Relaxed point defects in ZnTiN2 (Pmc21)

Each is one defect in a periodic cell, named by the atoms that it adds and removes. Nearby atoms may have rearranged, and its site needn't be the most stable one. Unless it was free, the lattice is the bulk crystal's, which may come from another functional.

N in place of one Zn atom (N49Ti24Zn23, charge +1), loosely relaxed in r2SCAN+rVV10:
96
Lattice="0 0 -10.2236 9.8521 0 -5.1118 0 -11.3484 0" pbc="T T T"
Zn 9.578 -10.557 -15.182
N 8.209 -1.888 -13.467
N 6.566 -4.833 -13.445
N 6.57 -10.306 -13.304
N 8.199 -7.548 -13.311
Ti 6.564 -6.614 -12.799
Ti 9.847 -6.635 -12.802
Zn 8.217 -3.751 -12.838
Zn 6.575 -0.943 -12.785
Ti 4.919 -9.478 -12.742
Ti 8.209 -9.473 -12.742
N 1.634 -9.331 -10.984
N 4.896 -9.426 -10.883
N 8.17 -9.407 -10.907
N 6.56 -6.502 -10.889
N 9.793 -6.47 -10.881
N 3.379 -6.429 -10.944
N 1.641 -3.785 -10.783
N 4.944 -3.782 -10.766
N 8.192 -3.784 -10.766
N 3.283 -0.998 -10.765
N 6.563 -0.988 -10.752
N 9.845 -1.037 -10.769
N 1.658 -8.387 -10.389
Zn 9.676 -10.482 -10.277
Zn 4.889 -7.565 -10.262
Zn 8.184 -7.565 -10.252
Ti 3.289 -4.711 -10.264
Zn 6.558 -10.377 -10.222
Ti 6.563 -4.716 -10.247
Ti 9.839 -4.689 -10.247
Ti 1.645 -1.862 -10.204
Ti 4.938 -1.862 -10.202
Ti 8.191 -1.852 -10.186
Zn 3.565 -10.558 -10.071
N 1.647 -1.913 -8.362
N 4.936 -1.888 -8.356
N 0.004 -4.853 -8.335
N 3.28 -4.854 -8.339
N 6.57 -4.834 -8.331
N 9.848 -4.811 -8.345
N 8.216 -1.872 -8.341
N 6.573 -10.305 -8.189
N 8.207 -7.551 -8.199
N 4.935 -7.548 -8.198
N 0.062 -10.307 -8.145
N 3.23 -10.306 -8.145
N 1.642 -7.611 -7.89
Ti 3.288 -6.634 -7.687
Ti 6.572 -6.616 -7.689
Ti 9.845 -6.603 -7.688
Zn 1.643 -3.773 -7.731
Zn 4.915 -3.753 -7.729
Zn 8.211 -3.73 -7.718
Zn 0.015 -1.009 -7.672
Zn 3.28 -1.007 -7.671
Zn 6.572 -0.945 -7.674
Ti 4.933 -9.471 -7.628
Ti 8.223 -9.476 -7.629
Ti 1.645 -9.505 -7.433
N 4.978 -9.409 -5.792
N 8.248 -9.424 -5.771
N 3.343 -6.472 -5.765
N 6.574 -6.503 -5.78
N 9.759 -6.431 -5.83
N 1.641 -3.79 -5.658
N 4.941 -3.785 -5.656
N 8.191 -3.783 -5.653
N 3.294 -1.036 -5.658
N 6.576 -0.993 -5.642
N 1.646 -9.474 -5.47
Zn 1.641 -7.425 -5.278
Zn 3.47 -10.481 -5.169
Zn 8.247 -7.563 -5.151
Zn 6.589 -10.386 -5.116
Zn 4.956 -7.567 -5.136
Ti 3.294 -4.689 -5.135
Ti 6.571 -4.718 -5.138
Ti 9.848 -4.712 -5.149
Ti 1.644 -1.857 -5.08
Ti 4.946 -1.853 -5.075
Ti 8.202 -1.863 -5.09
Ti 1.643 -9.447 -3.469
N 3.288 -4.81 -3.234
N 1.648 -1.871 -3.238
N 4.932 -1.873 -3.23
N 0.002 -10.317 -3.111
N 3.285 -10.315 -3.11
N 4.932 -7.552 -3.086
N 1.643 -7.524 -3.12
Ti 3.292 -6.602 -2.577
Zn 1.64 -3.73 -2.614
Zn 4.93 -3.731 -2.61
Zn 0.017 -0.941 -2.563
Zn 3.283 -0.94 -2.564
N 0.005 -0.999 -0.54

N in place of one Zn atom (N49Ti24Zn23, charge +3), loosely relaxed in r2SCAN+rVV10:
96
Lattice="0 0 -10.2236 9.8521 0 -5.1118 0 -11.3484 0" pbc="T T T"
N 6.585 -4.848 -13.459
N 8.204 -1.865 -13.54
N 9.843 -4.826 -13.446
N 6.565 -10.32 -13.274
N 8.213 -7.574 -13.325
Ti 6.559 -6.638 -12.817
Ti 9.835 -6.621 -12.818
Zn 8.201 -3.711 -12.838
Zn 6.566 -0.96 -12.779
Ti 4.889 -9.514 -12.703
Ti 8.194 -9.491 -12.657
N 6.517 -6.511 -10.903
N 9.802 -6.489 -10.9
N 4.74 -9.497 -10.848
N 8.066 -9.394 -10.812
N 3.174 -6.573 -10.827
N 8.178 -3.808 -10.757
N 1.603 -3.724 -10.76
N 9.85 -1.114 -10.759
N 4.898 -3.829 -10.747
N 3.281 -1.004 -10.742
N 6.565 -1.034 -10.746
Zn 9.712 -10.473 -10.52
N 1.164 -9.722 -10.532
Zn 1.513 -7.715 -10.251
Zn 4.887 -7.619 -10.265
Ti 3.23 -4.727 -10.269
Ti 1.637 -1.736 -10.252
Zn 3.11 -10.433 -10.15
Zn 6.442 -10.412 -10.235
Zn 8.16 -7.539 -10.249
Ti 6.539 -4.737 -10.227
Ti 9.835 -4.701 -10.247
Ti 4.927 -1.875 -10.183
Ti 8.188 -1.879 -10.156
N 9.84 -10.342 -8.368
N 3.263 -4.841 -8.363
N 1.652 -1.897 -8.43
N 6.567 -4.875 -8.302
N 9.843 -4.859 -8.335
N 4.935 -1.919 -8.339
N 8.221 -1.897 -8.284
N 6.604 -10.352 -8.194
N 1.624 -7.591 -8.16
N 4.938 -7.565 -8.191
N 8.221 -7.587 -8.165
N 3.252 -10.336 -8.104
N 0.042 -10.336 -7.808
Ti 8.266 -9.54 -7.771
Ti 6.577 -6.654 -7.652
Ti 3.289 -6.631 -7.736
Zn 4.914 -3.775 -7.714
Zn 8.209 -3.771 -7.703
Zn 1.639 -3.736 -7.721
Zn 0.014 -0.991 -7.731
Zn 3.284 -1.001 -7.68
Zn 6.558 -0.978 -7.673
Ti 4.962 -9.508 -7.644
Ti 1.654 -9.497 -7.47
N 8.67 -9.71 -5.788
N 5.129 -9.43 -5.795
N 3.344 -6.496 -5.815
N 6.661 -6.554 -5.734
N 1.66 -3.822 -5.64
N 4.945 -3.836 -5.634
N 8.241 -3.714 -5.637
N 3.288 -1.056 -5.645
N 6.561 -1.004 -5.624
N 1.726 -9.397 -5.493
Zn 3.551 -10.478 -5.205
Zn 1.651 -7.382 -5.239
Zn 8.319 -7.697 -5.148
Zn 4.966 -7.581 -5.135
Ti 3.306 -4.734 -5.101
Ti 6.617 -4.723 -5.143
Ti 9.849 -4.692 -5.131
Ti 1.653 -1.888 -5.051
Ti 4.928 -1.893 -5.062
Ti 8.218 -1.718 -5.14
Zn 6.698 -10.422 -5.049
Ti 1.661 -9.487 -3.537
N 3.281 -4.888 -3.177
N 1.641 -1.896 -3.181
N 4.924 -1.915 -3.22
N 3.285 -10.351 -3.139
N 1.633 -7.562 -3.118
N 4.905 -7.575 -3.066
Zn 0.008 -0.912 -2.753
Ti 0.002 -6.638 -2.567
Zn 1.636 -3.772 -2.601
Zn 4.933 -3.774 -2.596
Zn 3.294 -0.957 -2.559
Ti 3.266 -6.672 -2.522
N 0.004 -6.506 -0.659
N 0.012 -0.402 -0.47
N 0.054 -10.38 -0.449

N in place of one Zn atom (N49Ti24Zn23, charge -1), loosely relaxed in r2SCAN+rVV10:
96
Lattice="0 0 -10.2236 9.8521 0 -5.1118 0 -11.3484 0" pbc="T T T"
Zn 9.706 -10.451 -15.153
N 8.198 -1.883 -13.457
N 6.575 -4.835 -13.44
N 6.544 -10.309 -13.269
N 8.189 -7.551 -13.317
Ti 6.557 -6.626 -12.799
Zn 8.215 -3.743 -12.829
Zn 6.564 -0.936 -12.769
Ti 4.867 -9.483 -12.725
Ti 8.184 -9.478 -12.713
N 9.78 -6.457 -10.958
N 4.884 -9.444 -10.863
N 8.162 -9.401 -10.876
N 6.56 -6.499 -10.886
N 3.35 -6.422 -10.879
N 1.644 -3.76 -10.79
N 4.951 -3.76 -10.755
N 8.193 -3.785 -10.755
N 9.849 -1.048 -10.751
N 3.285 -0.964 -10.737
N 6.573 -0.979 -10.735
N 1.63 -9.503 -10.499
Zn 9.729 -10.453 -10.289
Zn 4.876 -7.576 -10.268
Ti 3.284 -4.693 -10.259
Zn 6.546 -10.357 -10.195
Zn 8.21 -7.555 -10.249
Ti 6.559 -4.714 -10.243
Ti 9.837 -4.708 -10.243
Ti 8.195 -1.851 -10.167
Ti 1.645 -1.835 -10.203
Ti 4.936 -1.83 -10.188
Zn 3.417 -10.441 -10.042
N 1.645 -1.907 -8.357
N 9.844 -10.359 -8.268
N 0.001 -4.816 -8.337
N 3.281 -4.819 -8.337
N 6.563 -4.839 -8.328
N 9.829 -4.826 -8.34
N 4.94 -1.886 -8.341
N 8.214 -1.886 -8.321
N 6.6 -10.311 -8.161
N 4.946 -7.553 -8.202
N 8.218 -7.538 -8.198
N 0.024 -10.333 -8.046
N 3.269 -10.329 -8.047
N 1.64 -7.607 -8.004
Ti 0.001 -6.629 -7.766
Ti 3.283 -6.631 -7.764
Ti 6.581 -6.631 -7.684
Zn 1.64 -3.763 -7.718
Zn 4.922 -3.749 -7.721
Zn 8.213 -3.749 -7.713
Zn 0.007 -1.009 -7.66
Zn 3.282 -1.004 -7.658
Zn 6.575 -0.938 -7.664
Ti 4.961 -9.478 -7.595
Ti 8.27 -9.48 -7.608
Ti 1.645 -9.49 -7.438
N 4.989 -9.408 -5.758
N 3.368 -6.462 -5.844
N 6.585 -6.497 -5.772
N 9.797 -6.422 -5.762
N 8.25 -9.443 -5.747
N 1.644 -3.805 -5.645
N 4.943 -3.783 -5.645
N 8.189 -3.762 -5.646
N 3.284 -1.042 -5.637
N 6.562 -0.985 -5.627
N 1.641 -9.406 -5.504
Zn 1.646 -7.389 -5.345
Zn 3.408 -10.443 -5.173
Zn 8.272 -7.575 -5.161
Zn 6.602 -10.37 -5.075
Zn 4.947 -7.559 -5.137
Ti 3.304 -4.71 -5.133
Ti 6.58 -4.711 -5.132
Ti 1.642 -1.869 -5.057
Ti 4.938 -1.848 -5.058
Ti 8.201 -1.833 -5.081
Ti 1.635 -9.339 -3.283
N 1.646 -7.308 -3.294
N 3.288 -10.351 -3.151
N 3.318 -4.823 -3.229
N 1.646 -1.898 -3.213
N 4.927 -1.88 -3.211
N 4.923 -7.542 -3.085
Zn 1.646 -3.773 -2.626
Zn 4.935 -3.741 -2.6
Zn 0.018 -0.938 -2.553
Ti 0.012 -6.63 -2.527
Ti 3.278 -6.625 -2.533
Zn 3.273 -0.934 -2.549
N 1.638 -8.979 -1.344
N 0.002 -0.971 -0.517
Ti 0.004 -4.691 -0.035

N in place of one Zn atom (N49Ti24Zn23, charge -3), loosely relaxed in r2SCAN+rVV10:
96
Lattice="0 0 -10.2236 9.8521 0 -5.1118 0 -11.3484 0" pbc="T T T"
N 6.576 -4.86 -13.444
N 8.22 -1.91 -13.432
N 6.57 -10.364 -13.31
N 8.186 -7.585 -13.279
Ti 6.561 -6.647 -12.786
Zn 8.227 -3.776 -12.844
Zn 6.567 -0.981 -12.785
Ti 4.935 -9.513 -12.745
Ti 8.212 -9.525 -12.743
N 1.645 -9.584 -10.967
N 4.958 -9.459 -10.895
N 8.222 -9.47 -10.901
N 6.622 -6.523 -10.882
N 3.539 -6.405 -10.923
N 4.97 -3.78 -10.753
N 8.218 -3.819 -10.762
N 1.712 -3.677 -10.788
N 3.337 -0.997 -10.757
N 6.591 -1.021 -10.758
Zn 4.954 -7.618 -10.256
Ti 3.292 -4.708 -10.263
Zn 6.585 -10.406 -10.231
Zn 3.284 -10.342 -10.242
Zn 8.25 -7.627 -10.232
Ti 6.582 -4.738 -10.238
Ti 8.227 -1.868 -10.203
Ti 1.67 -1.796 -10.192
Ti 4.947 -1.849 -10.184
N 8.227 -1.915 -8.359
N 6.591 -4.864 -8.329
N 0.018 -4.843 -8.32
N 3.294 -4.842 -8.331
N 1.659 -1.897 -8.336
N 4.944 -1.916 -8.332
N 6.569 -10.358 -8.209
N 9.826 -10.351 -8.228
N 0 -10.341 -8.205
N 3.296 -10.337 -8.21
N 4.952 -7.568 -8.199
N 8.22 -7.582 -8.196
N 1.64 -7.551 -8.086
Ti 1.647 -9.485 -7.668
Ti 4.934 -9.509 -7.653
Ti 3.271 -6.652 -7.741
Ti 6.604 -6.664 -7.668
Ti 0.019 -6.65 -7.716
Zn 1.656 -3.762 -7.736
Zn 4.941 -3.778 -7.724
Zn 8.227 -3.765 -7.696
Zn 0.015 -0.956 -7.685
Zn 3.304 -0.952 -7.687
Zn 6.591 -0.969 -7.679
Ti 8.215 -9.515 -7.641
N 1.652 -9.482 -5.81
N 4.925 -9.463 -5.804
N 8.183 -9.533 -5.786
N 0.003 -6.519 -5.786
N 3.269 -6.517 -5.809
N 6.466 -6.537 -5.766
N 9.213 -6.384 -5.779
N 1.655 -3.81 -5.657
N 0.012 -1.032 -5.656
N 3.3 -1.032 -5.657
N 6.549 -1.024 -5.651
N 4.943 -3.828 -5.649
N 8.167 -3.731 -5.648
N 9.843 -1.032 -5.649
Zn 0.018 -10.406 -5.123
Zn 3.287 -10.406 -5.126
Zn 6.534 -10.428 -5.113
Zn 8.031 -7.747 -5.082
Zn 1.64 -7.631 -5.148
Zn 4.853 -7.622 -5.149
Ti 0.014 -4.739 -5.142
Ti 3.291 -4.748 -5.148
Ti 6.597 -4.744 -5.145
Ti 1.656 -1.86 -5.097
Ti 4.931 -1.88 -5.09
Ti 8.204 -1.837 -5.066
N 1.659 -1.877 -3.254
N 3.289 -4.852 -3.246
N 0.025 -4.823 -3.244
N 4.932 -1.925 -3.24
N 3.332 -10.353 -3.113
N 1.684 -7.576 -3.115
N 4.931 -7.568 -3.092
Zn 4.926 -3.777 -2.603
Zn 1.671 -3.733 -2.605
Zn 0.01 -0.948 -2.561
Zn 3.304 -0.947 -2.562
Ti 1.651 -9.523 -2.513
Ti 0.081 -6.597 -2.487
Ti 3.28 -6.644 -2.526
N 0.814 -6.33 -0.688
Zn 0.024 -10.375 -0.014
Ti 0.052 -4.685 -0.04

N in place of one Zn atom (N49Ti24Zn23, charge +2, atomic moments summing to 0.7 μB), loosely relaxed in r2SCAN+rVV10:
96
Lattice="0 0 -10.2236 9.8521 0 -5.1118 0 -11.3484 0" pbc="T T T"
N 8.21 -1.873 -13.528
N 6.581 -4.855 -13.444
N 9.841 -4.824 -13.445
N 6.572 -10.318 -13.28
N 8.213 -7.57 -13.324
Ti 6.556 -6.641 -12.812
Ti 9.837 -6.616 -12.824
Zn 8.2 -3.716 -12.838
Zn 6.573 -0.963 -12.785
Ti 4.894 -9.518 -12.706
Ti 8.199 -9.488 -12.659
N 4.735 -9.505 -10.853
N 6.512 -6.514 -10.896
N 9.8 -6.487 -10.903
N 8.068 -9.391 -10.812
N 3.183 -6.584 -10.836
N 1.652 -3.755 -10.757
N 4.91 -3.823 -10.752
N 8.179 -3.806 -10.754
N 9.848 -1.111 -10.759
N 3.261 -1.012 -10.752
N 6.561 -1.029 -10.749
N 1.178 -9.688 -10.554
Zn 9.71 -10.475 -10.51
Zn 1.511 -7.702 -10.261
Zn 4.883 -7.628 -10.265
Ti 3.245 -4.734 -10.262
Zn 3.087 -10.445 -10.165
Zn 6.44 -10.412 -10.238
Zn 8.161 -7.534 -10.248
Ti 6.539 -4.734 -10.227
Ti 9.834 -4.697 -10.245
Ti 4.91 -1.868 -10.195
Ti 8.185 -1.875 -10.157
Ti 1.585 -1.751 -10.242
N 9.844 -10.356 -8.361
N 1.645 -1.908 -8.413
N 6.565 -4.876 -8.303
N 3.267 -4.85 -8.349
N 9.846 -4.848 -8.336
N 4.929 -1.918 -8.349
N 8.221 -1.898 -8.29
N 6.605 -10.35 -8.198
N 1.627 -7.586 -8.161
N 4.939 -7.572 -8.191
N 8.226 -7.583 -8.168
N 3.25 -10.334 -8.106
N 0.041 -10.334 -7.81
Ti 8.27 -9.538 -7.772
Ti 6.579 -6.658 -7.653
Ti 3.292 -6.635 -7.727
Zn 4.913 -3.772 -7.716
Zn 8.206 -3.769 -7.695
Zn 1.638 -3.746 -7.722
Zn 0.012 -0.994 -7.729
Zn 3.278 -1.004 -7.688
Zn 6.555 -0.981 -7.672
Ti 4.962 -9.514 -7.642
Ti 1.651 -9.495 -7.475
N 8.67 -9.674 -5.796
N 5.135 -9.441 -5.793
N 3.342 -6.501 -5.806
N 6.652 -6.57 -5.741
N 1.657 -3.821 -5.639
N 4.933 -3.831 -5.639
N 8.189 -3.751 -5.638
N 3.293 -1.056 -5.649
N 6.58 -1.013 -5.638
N 1.721 -9.398 -5.494
Zn 3.548 -10.479 -5.21
Zn 8.323 -7.681 -5.151
Zn 1.644 -7.383 -5.238
Zn 6.724 -10.438 -5.061
Zn 4.966 -7.591 -5.136
Ti 3.305 -4.731 -5.102
Ti 6.602 -4.734 -5.137
Ti 9.846 -4.644 -5.136
Ti 1.654 -1.884 -5.056
Ti 4.948 -1.886 -5.073
Ti 8.272 -1.733 -5.136
Ti 1.658 -9.49 -3.53
N 3.285 -4.886 -3.18
N 1.64 -1.896 -3.19
N 4.927 -1.911 -3.228
N 3.289 -10.35 -3.144
N 1.63 -7.56 -3.12
N 4.905 -7.58 -3.068
Zn 0.008 -0.929 -2.693
Ti 0.003 -6.627 -2.556
Zn 1.64 -3.767 -2.59
Zn 4.934 -3.769 -2.599
Zn 3.293 -0.961 -2.557
Ti 3.266 -6.671 -2.525
N 0.006 -6.483 -0.657
N 0.053 -10.348 -0.431
N 0.007 -0.372 -0.449

N in place of one Zn atom (N49Ti24Zn23, charge -2, atomic moments summing to 0.8 μB), loosely relaxed in r2SCAN+rVV10:
96
Lattice="0 0 -10.2236 9.8521 0 -5.1118 0 -11.3484 0" pbc="T T T"
N 6.574 -4.856 -13.442
N 8.224 -1.913 -13.441
N 6.572 -10.361 -13.319
N 9.849 -10.342 -13.322
N 8.186 -7.572 -13.291
Ti 4.933 -9.515 -12.75
Ti 6.551 -6.644 -12.786
Zn 8.209 -3.766 -12.823
Zn 6.569 -0.978 -12.788
Ti 8.21 -9.526 -12.748
N 1.645 -9.551 -10.97
N 4.958 -9.461 -10.901
N 8.222 -9.475 -10.906
N 6.609 -6.52 -10.884
N 3.511 -6.406 -10.901
N 4.969 -3.78 -10.753
N 8.216 -3.82 -10.758
N 1.679 -3.689 -10.763
N 3.333 -0.997 -10.756
N 6.595 -1.023 -10.759
Zn 3.279 -10.336 -10.251
Zn 4.941 -7.624 -10.262
Ti 3.297 -4.698 -10.257
Zn 6.583 -10.408 -10.234
Zn 8.223 -7.635 -10.25
Ti 6.577 -4.737 -10.235
Ti 0.051 -4.642 -10.165
Ti 8.227 -1.868 -10.192
Ti 1.666 -1.784 -10.19
Ti 4.948 -1.844 -10.183
N 6.593 -4.869 -8.322
N 0.03 -4.841 -8.273
N 3.297 -4.837 -8.329
N 1.657 -1.888 -8.337
N 4.944 -1.916 -8.331
N 8.23 -1.929 -8.346
N 6.569 -10.364 -8.21
N 9.825 -10.357 -8.23
N 3.296 -10.334 -8.217
N 4.947 -7.566 -8.202
N 8.21 -7.585 -8.212
N 1.621 -7.54 -8.1
Ti 1.646 -9.488 -7.68
Ti 4.935 -9.512 -7.654
Ti 0.01 -6.66 -7.674
Ti 6.59 -6.666 -7.674
Ti 3.266 -6.648 -7.749
Zn 4.945 -3.774 -7.72
Zn 8.235 -3.777 -7.696
Zn 1.69 -3.737 -7.709
Zn 0.013 -0.953 -7.678
Zn 6.592 -0.976 -7.679
Zn 3.307 -0.947 -7.685
Ti 8.213 -9.523 -7.648
N 1.654 -9.493 -5.824
N 4.93 -9.459 -5.805
N 8.193 -9.503 -5.792
N 0.001 -6.53 -5.753
N 3.275 -6.513 -5.818
N 6.489 -6.529 -5.762
N 9.316 -6.409 -5.793
N 3.299 -1.034 -5.654
N 6.56 -1.028 -5.651
N 1.663 -3.811 -5.646
N 4.947 -3.829 -5.646
N 8.21 -3.769 -5.636
N 0.012 -1.037 -5.649
N 9.84 -1.015 -5.642
Zn 1.662 -7.644 -5.179
Ti 0.016 -4.736 -5.156
Zn 0.02 -10.406 -5.128
Zn 3.292 -10.407 -5.13
Zn 6.546 -10.424 -5.123
Zn 7.999 -7.733 -5.078
Zn 4.855 -7.62 -5.15
Ti 3.296 -4.751 -5.139
Ti 6.592 -4.739 -5.137
Ti 1.658 -1.858 -5.082
Ti 4.933 -1.876 -5.087
Ti 8.212 -1.838 -5.071
N 0.024 -4.849 -3.255
N 3.28 -4.866 -3.232
N 1.657 -1.894 -3.236
N 4.934 -1.926 -3.239
N 3.33 -10.357 -3.116
N 1.674 -7.589 -3.145
N 4.919 -7.561 -3.091
Ti 0.066 -6.643 -2.598
Zn 4.916 -3.777 -2.602
Zn 1.661 -3.747 -2.592
Zn 0.01 -0.952 -2.557
Zn 3.305 -0.951 -2.562
Ti 1.651 -9.535 -2.518
Ti 3.269 -6.653 -2.511
N 0.809 -6.278 -0.769
Zn 0.029 -10.354 -0.017

N in place of one Ti atom (N49Ti23Zn24, charge +1), loosely relaxed in r2SCAN+rVV10:
96
Lattice="0 0 -10.2236 9.8521 0 -5.1118 0 -11.3484 0" pbc="T T T"
N 6.56 -4.836 -13.451
N 8.196 -1.928 -13.486
N 6.57 -10.368 -13.293
N 9.846 -10.335 -13.313
N 8.198 -7.555 -13.312
Ti 4.918 -9.54 -12.757
Ti 6.558 -6.631 -12.809
Ti 9.849 -6.627 -12.811
Zn 8.211 -3.778 -12.82
Zn 6.549 -0.984 -12.755
Zn 9.821 -0.942 -12.819
Ti 8.196 -9.507 -12.73
N 4.922 -9.505 -10.902
N 8.201 -9.472 -10.882
N 1.641 -9.423 -10.923
N 3.323 -6.556 -10.915
N 6.564 -6.498 -10.894
N 9.848 -6.506 -10.9
N 1.64 -4.048 -10.824
N 4.905 -3.762 -10.764
N 8.195 -3.784 -10.751
N 9.825 -1.047 -10.816
N 6.49 -1.064 -10.716
N 2.835 -1.103 -10.614
Zn 1.643 -7.562 -10.295
Zn 4.943 -7.633 -10.282
Zn 8.208 -7.607 -10.277
Ti 3.263 -4.754 -10.27
Ti 6.546 -4.703 -10.255
Zn 6.563 -10.424 -10.213
Zn 9.845 -10.424 -10.224
Zn 0.033 -10.274 -10.196
Zn 3.25 -10.28 -10.202
Ti 4.806 -1.849 -10.181
Ti 8.189 -1.842 -10.149
N 1.642 -1.34 -9.987
N 1.643 -1.702 -8.669
N 9.838 -4.86 -8.382
N 4.942 -1.924 -8.371
N 0.009 -4.835 -8.329
N 3.271 -4.835 -8.328
N 6.567 -4.839 -8.341
N 8.285 -1.861 -8.287
N 6.563 -10.367 -8.183
N 3.287 -10.333 -8.203
N 1.64 -7.551 -8.208
N 4.935 -7.556 -8.202
N 8.204 -7.579 -8.203
Zn 1.64 -3.687 -7.89
Ti 3.284 -6.627 -7.701
Ti 6.574 -6.631 -7.696
Ti 9.847 -6.645 -7.711
Zn 4.922 -3.775 -7.708
Zn 8.223 -3.748 -7.727
Zn 3.313 -0.941 -7.703
Ti 1.641 -9.503 -7.619
Ti 4.937 -9.507 -7.619
Ti 8.215 -9.541 -7.643
Zn 6.592 -0.983 -7.645
N 1.641 -9.476 -5.775
N 4.931 -9.473 -5.771
N 8.21 -9.51 -5.787
N 9.812 -6.559 -5.799
N 3.286 -6.504 -5.791
N 6.571 -6.496 -5.779
N 1.637 -3.77 -5.777
N 8.228 -3.763 -5.654
N 3.303 -1.051 -5.701
N 4.936 -3.781 -5.638
N 6.644 -1.068 -5.605
Zn 1.64 -7.606 -5.179
Zn 4.928 -7.606 -5.169
Zn 8.191 -7.636 -5.167
Ti 0.003 -4.704 -5.175
Ti 3.274 -4.702 -5.18
Zn 3.288 -10.424 -5.113
Zn 6.564 -10.427 -5.099
Ti 6.585 -4.7 -5.141
Ti 1.637 -1.87 -5.133
Ti 8.331 -1.85 -5.071
Ti 4.943 -1.839 -5.037
N 3.29 -4.86 -3.276
N 1.644 -1.985 -3.304
N 4.856 -1.86 -3.173
N 0.009 -10.394 -3.072
N 3.272 -10.395 -3.072
N 1.64 -7.566 -3.114
N 4.928 -7.579 -3.094
Ti 3.285 -6.644 -2.602
Zn 1.638 -3.791 -2.578
Zn 4.901 -3.748 -2.615
Ti 1.64 -9.514 -2.55
Zn 0.136 -0.995 -2.513
Zn 3.154 -0.997 -2.512
N 0.448 -1.112 -0.389
Ti 0.016 -4.755 -0.047

N in place of one Ti atom (N49Ti23Zn24, charge -1), loosely relaxed in r2SCAN+rVV10:
96
Lattice="0 0 -10.2236 9.8521 0 -5.1118 0 -11.3484 0" pbc="T T T"
N 8.208 -1.912 -13.458
N 6.56 -4.826 -13.445
N 6.574 -10.345 -13.299
N 9.847 -10.306 -13.312
N 8.192 -7.545 -13.311
Ti 4.92 -9.527 -12.754
Ti 6.556 -6.619 -12.803
Ti 9.851 -6.627 -12.81
Zn 8.219 -3.765 -12.82
Zn 6.558 -0.969 -12.757
Ti 8.204 -9.495 -12.725
N 1.649 -9.468 -10.899
N 4.921 -9.485 -10.905
N 8.21 -9.454 -10.873
N 3.313 -6.557 -10.915
N 6.56 -6.487 -10.89
N 1.644 -4.052 -10.828
N 4.906 -3.768 -10.771
N 8.201 -3.776 -10.752
N 9.837 -1.029 -10.809
N 6.507 -1.039 -10.725
N 2.887 -1.161 -10.61
Zn 1.644 -7.597 -10.301
Zn 4.931 -7.622 -10.281
Zn 8.204 -7.586 -10.275
Ti 3.27 -4.74 -10.264
Ti 6.541 -4.68 -10.254
Zn 0.025 -10.415 -10.222
Zn 3.275 -10.414 -10.222
Zn 6.564 -10.413 -10.217
Ti 4.783 -1.807 -10.166
Ti 8.187 -1.827 -10.164
N 1.645 -1.44 -10.014
N 1.641 -1.727 -8.629
N 9.845 -4.843 -8.38
N 0.005 -4.843 -8.319
N 3.273 -4.844 -8.322
N 6.57 -4.824 -8.335
N 4.93 -1.911 -8.348
N 8.273 -1.848 -8.3
N 3.292 -10.308 -8.199
N 6.564 -10.344 -8.184
N 8.208 -7.561 -8.204
N 1.643 -7.544 -8.214
N 4.94 -7.545 -8.202
Zn 1.637 -3.635 -7.935
Ti 3.285 -6.623 -7.698
Ti 6.576 -6.616 -7.695
Zn 4.911 -3.765 -7.714
Zn 8.232 -3.726 -7.715
Zn 6.581 -0.969 -7.651
Zn 0.016 -0.94 -7.71
Zn 3.273 -0.942 -7.713
Ti 1.643 -9.489 -7.628
Ti 4.934 -9.494 -7.616
Ti 8.221 -9.525 -7.64
N 1.647 -9.462 -5.775
N 4.932 -9.454 -5.763
N 8.23 -9.488 -5.791
N 9.826 -6.557 -5.799
N -0.001 -6.503 -5.784
N 3.285 -6.501 -5.784
N 6.578 -6.488 -5.781
N 1.639 -3.769 -5.767
N 8.232 -3.773 -5.654
N 3.304 -1.034 -5.698
N 4.94 -3.772 -5.643
N 6.637 -1.039 -5.617
Zn 1.64 -7.599 -5.168
Zn 4.936 -7.584 -5.168
Zn 8.209 -7.625 -5.165
Ti 0.007 -4.698 -5.174
Ti 3.279 -4.693 -5.184
Zn 0.003 -10.414 -5.105
Zn 3.288 -10.417 -5.105
Zn 6.58 -10.411 -5.109
Ti 6.596 -4.682 -5.139
Ti 1.643 -1.861 -5.135
Ti 4.955 -1.825 -5.052
Ti 8.359 -1.813 -5.053
N 3.289 -4.847 -3.279
N 1.647 -1.971 -3.305
N 4.868 -1.848 -3.19
N 0.011 -10.395 -3.063
N 3.276 -10.395 -3.062
N 1.644 -7.566 -3.102
N 4.927 -7.563 -3.095
Ti 0 -6.633 -2.591
Ti 3.285 -6.629 -2.596
Zn 1.642 -3.772 -2.566
Zn 4.899 -3.728 -2.607
Ti 1.643 -9.52 -2.521
Zn 0.125 -1.019 -2.474
Zn 3.166 -1.017 -2.474
N 0.404 -1.166 -0.387
Ti 0.017 -4.742 -0.036
